Relaxed point defects in Sr2Ag5Sn3 (Ibam)

Each is one defect in a periodic cell, named by the atoms that it adds and removes. Nearby atoms may have rearranged, and its site needn't be the most stable one. Unless it was free, the lattice is the bulk crystal's, which may come from another functional.

One interstitial H atom (Ag20HSn12Sr8), relaxed in r2SCAN with the lattice free:
41
Lattice="5.7837 -6.5252 3.3762 5.7096 6.4358 3.3385 -11.4899 0.0494 6.7073" pbc="T T T"
Ag 0.044 -0.178 1.838
Sn -1.571 -1.782 3.412
Sr 2.869 -1.69 3.352
Ag 4.173 1.497 3.405
Sr -2.814 1.56 3.383
Sn 1.48 1.646 3.372
Sr 3.009 4.819 3.361
Sn 4.501 -4.872 3.554
Ag 0.002 -3.483 4.901
Ag -0.016 3.424 4.864
Ag -0.013 -0.087 5.004
Sn 5.76 -0.042 5.128
Ag 5.822 -3.074 5.181
Sn -5.776 -0.001 5.176
Ag 5.778 3.047 5.151
Ag -1.46 -5 6.74
Sn 1.306 -1.873 6.734
Ag 3.979 -1.578 6.701
Ag 7.518 1.438 6.722
Sr 2.675 1.518 6.71
Ag -3.96 1.55 6.698
Sn -1.29 1.769 6.69
Ag 1.464 4.914 6.715
Sr -2.716 -1.615 6.753
Ag -7.446 -1.511 6.785
H -7.558 -2.864 8.007
Ag -5.813 3.047 8.246
Ag -5.724 -3.227 8.337
Sn 5.75 -0.092 8.295
Sn -5.71 0.112 8.329
Ag -0.006 -0.036 8.431
Ag 0.025 3.37 8.53
Ag -0.017 -3.466 8.586
Ag -4.232 -1.53 10.016
Sn 1.574 1.647 10.043
Sn -4.48 4.758 9.955
Sr -3.049 -4.886 10.09
Sn -1.534 -1.705 10.099
Sr 2.823 -1.652 10.081
Sr -2.819 1.614 10.07
Ag -0.032 0.045 11.655
